Relaxed structures: R-3m Bi2Te2S(0001) on P63mc InN(0001)A

3 cells of Bi2Te2S(0001) on 4 of InN(0001)A, with [1-100] along [11-20]; the film is strained by −4.0% and −4.0% in the plane and +4.5% along its normal. The learned potential PET-MAD placed the film on the substrate, for up to three pairs of terminations. DFT then relaxed up to 6 Å on each side of the interface, with the rest of the substrate held and the rest of the film rigid, and the same atoms of each slab alone.

The interface (18 Bi, 32 In, 32 N, 9 S and 18 Te atoms), relaxed in r2SCAN+rVV10:
109
Lattice="7.0808 0 0 -3.5404 6.1322 0 0 0 67.2" pbc="T T F"
N 3.545 2.076 7.405
N -1.799 5.09 7.409
N 1.802 5.083 7.412
In 1.969 0.907 8.025
In 5.117 0.903 8.023
In 3.544 4.084 7.988
In -0.001 4.304 8.024
N 1.759 1.03 10.182
N 5.324 1.029 10.179
N 0 4.071 10.181
N 3.54 4.085 10.209
In 0 2.042 10.879
In 3.541 2.064 10.862
In -1.789 5.098 10.86
In 1.789 5.098 10.86
N 0 2.044 13.028
N 3.54 2.044 13.028
N -1.77 5.11 13.028
N 1.77 5.11 13.028
In 1.77 1.022 13.722
In 5.311 1.022 13.722
In 0 4.088 13.722
In 3.54 4.088 13.722
N 1.77 1.022 15.889
N 5.311 1.022 15.889
N 0 4.088 15.889
N 3.54 4.088 15.889
In 0 2.044 16.584
In 3.54 2.044 16.584
In -1.77 5.11 16.584
In 1.77 5.11 16.584
N 0 2.044 18.751
N 3.54 2.044 18.751
N -1.77 5.11 18.751
N 1.77 5.11 18.751
In 1.77 1.022 19.445
In 5.311 1.022 19.445
In 0 4.088 19.445
In 3.54 4.088 19.445
N 1.77 1.022 21.613
N 5.311 1.022 21.613
N 0 4.088 21.613
N 3.54 4.088 21.613
In 0 2.044 22.307
In 3.54 2.044 22.307
In -1.77 5.11 22.307
In 1.77 5.11 22.307
N 3.544 2.042 24.491
N 0.023 2.052 24.491
N -1.757 5.128 24.487
N 1.761 5.134 24.463
In 5.33 1.036 25.149
In 3.532 4.107 25.095
In 1.778 1.028 25.189
In 0.012 4.098 25.155
N 3.515 4.128 27.238
N 5.362 1.045 27.327
N 0.036 4.106 27.329
N 1.809 1.02 27.422
In 3.593 2.086 27.962
In -1.764 5.078 28.012
In 1.788 5.141 27.99
In 0.047 2.068 28.105
N -0.452 2.263 30.173
Te 4.874 3.317 30.252
Te 2.121 5.092 30.913
Te 2.379 0.589 31.312
Bi 0.565 2.704 32.041
Bi 4.728 0.995 33.158
Bi -2.443 4.661 33.303
S -0.273 4.678 34.828
S -0.076 0.491 34.859
S 3.32 2.621 34.897
Bi 2.188 0.576 36.673
Bi -1.352 2.62 36.673
Bi 2.188 4.664 36.673
Te 4.548 0.577 38.527
Te 1.007 2.621 38.527
Te -2.533 4.665 38.527
Te -0.17 0.575 41.858
Te 3.37 2.619 41.858
Te -0.17 4.663 41.858
Bi 2.19 0.574 43.712
Bi -1.35 2.618 43.712
Bi 2.19 4.662 43.712
S 4.548 0.574 45.522
S 1.008 2.618 45.522
S -2.533 4.662 45.522
Bi -0.172 0.576 47.331
Bi 3.368 2.62 47.331
Bi -0.172 4.664 47.331
Te 2.187 0.577 49.185
Te -1.353 2.621 49.185
Te 2.187 4.665 49.185
Te 4.55 0.575 52.516
Te 1.01 2.619 52.516
Te -2.531 4.663 52.516
Bi -0.17 0.574 54.37
Bi 3.371 2.618 54.37
Bi -0.17 4.662 54.37
S 2.188 0.574 56.174
S -1.352 2.618 56.174
S 2.188 4.662 56.174
Bi 4.555 0.581 57.99
Bi 1.015 2.624 57.99
Bi -2.526 4.669 57.99
Te -0.162 0.581 59.844
Te 3.378 2.625 59.844
Te -0.162 4.669 59.844

The strained slab of R-3m Bi2Te2S(0001) alone (18 Bi, 9 S and 18 Te atoms), relaxed in r2SCAN+rVV10:
45
Lattice="7.0808 0 0 -3.5404 6.1322 0 0 0 43.2" pbc="T T F"
Te 2.23 0.668 7.284
Te -1.311 2.71 7.284
Te 2.231 4.755 7.283
Bi 4.591 0.667 9.129
Bi 1.05 2.712 9.129
Bi -2.49 4.756 9.128
S -0.13 0.667 10.942
S 3.41 2.711 10.942
S -0.131 4.755 10.942
Bi 2.231 0.667 12.754
Bi -1.31 2.711 12.754
Bi 2.231 4.755 12.754
Te 4.59 0.667 14.608
Te 1.05 2.711 14.608
Te -2.491 4.755 14.608
Te -0.128 0.666 17.939
Te 3.413 2.71 17.939
Te -0.128 4.754 17.939
Bi 2.233 0.665 19.793
Bi -1.307 2.709 19.793
Bi 2.233 4.753 19.793
S 4.59 0.664 21.603
S 1.05 2.708 21.603
S -2.49 4.753 21.603
Bi -0.129 0.667 23.412
Bi 3.411 2.711 23.412
Bi -0.129 4.755 23.412
Te 2.23 0.667 25.266
Te -1.31 2.711 25.266
Te 2.23 4.755 25.266
Te 4.593 0.666 28.596
Te 1.052 2.71 28.596
Te -2.488 4.754 28.596
Bi -0.127 0.665 30.451
Bi 3.413 2.709 30.451
Bi -0.127 4.753 30.451
S 2.231 0.665 32.255
S -1.31 2.709 32.255
S 2.231 4.753 32.255
Bi 4.598 0.671 34.071
Bi 1.057 2.715 34.071
Bi -2.483 4.759 34.071
Te -0.12 0.672 35.925
Te 3.421 2.716 35.925
Te -0.12 4.76 35.925

The interface (18 Bi, 32 In, 32 N, 9 S and 18 Te atoms), relaxed in r2SCAN+rVV10:
109
Lattice="7.0808 0 0 -3.5404 6.1322 0 0 0 67.2" pbc="T T F"
In 5.3 1.017 6.561
N 5.31 1.019 8.752
N 1.77 1.018 8.966
N -0.001 4.084 8.961
N 3.542 4.084 8.966
In 0.01 2.048 9.429
In 3.529 2.047 9.432
In -1.77 5.106 9.374
In 1.77 5.094 9.431
N -0.009 2.038 11.63
N 3.55 2.038 11.632
N -1.771 5.11 11.616
N 1.77 5.12 11.631
In 1.77 1.017 12.249
In -0.004 4.089 12.249
In 3.544 4.089 12.249
In 5.311 1.021 12.281
N 1.77 1.022 14.438
N 5.311 1.022 14.438
N 0 4.088 14.438
N 3.54 4.088 14.438
In 0 2.044 15.132
In 3.54 2.044 15.132
In -1.77 5.11 15.132
In 1.77 5.11 15.132
N 0 2.044 17.299
N 3.54 2.044 17.299
N -1.77 5.11 17.299
N 1.77 5.11 17.299
In 1.77 1.022 17.994
In 5.311 1.022 17.994
In 0 4.088 17.994
In 3.54 4.088 17.994
N 1.77 1.022 20.161
N 5.311 1.022 20.161
N 0 4.088 20.161
N 3.54 4.088 20.161
In 0 2.044 20.855
In 3.54 2.044 20.855
In -1.77 5.11 20.855
In 1.77 5.11 20.855
N 0 2.044 23.022
N 3.54 2.044 23.022
N -1.77 5.11 23.022
N 1.77 5.11 23.022
In 1.77 1.022 23.717
In 5.311 1.022 23.717
In 0 4.088 23.717
In 3.54 4.088 23.717
N 1.766 1.036 25.9
N 5.327 1.018 25.855
N 0.02 4.072 25.904
N 3.533 4.082 25.893
In -1.762 5.107 26.472
In -0.036 2.02 26.64
In 3.583 2.02 26.581
In 1.776 5.151 26.613
N 3.631 2.007 28.737
N -1.748 5.107 28.704
N -0.001 2.019 28.83
N 1.804 5.152 28.781
In 1.826 1.063 29.11
In 3.534 4.051 29.104
In 0.07 4.075 29.155
Te 6.168 0.921 31.781
Te 2.665 2.979 32.03
Te -0.853 5.01 32.045
Bi 1.364 0.934 33.829
Bi 5.064 2.889 33.82
Bi 1.536 5.09 33.817
S 3.828 0.931 35.644
S 0.323 2.945 35.627
S 3.892 5 35.63
Bi 6.222 0.915 37.446
Bi 2.681 2.959 37.446
Bi -0.859 5.003 37.446
Te 1.5 0.916 39.301
Te 5.04 2.96 39.301
Te 1.5 5.004 39.301
Te 3.863 0.914 42.631
Te 0.323 2.958 42.631
Te 3.863 5.003 42.631
Bi 6.224 0.913 44.486
Bi 2.683 2.957 44.486
Bi -0.857 5.001 44.486
S 1.5 0.913 46.295
S 5.041 2.957 46.295
S 1.5 5.001 46.295
Bi 3.861 0.915 48.104
Bi 0.321 2.959 48.104
Bi 3.861 5.003 48.104
Te 6.221 0.916 49.959
Te 2.68 2.96 49.959
Te -0.86 5.004 49.959
Te 1.503 0.914 53.289
Te 5.043 2.958 53.289
Te 1.503 5.003 53.289
Bi 3.863 0.913 55.143
Bi 0.323 2.957 55.143
Bi 3.863 5.001 55.143
S 6.221 0.913 56.947
S 2.681 2.957 56.947
S -0.859 5.001 56.947
Bi 1.508 0.92 58.763
Bi 5.048 2.964 58.763
Bi 1.508 5.008 58.763
Te 3.871 0.92 60.618
Te 0.331 2.964 60.618
Te 3.871 5.008 60.618
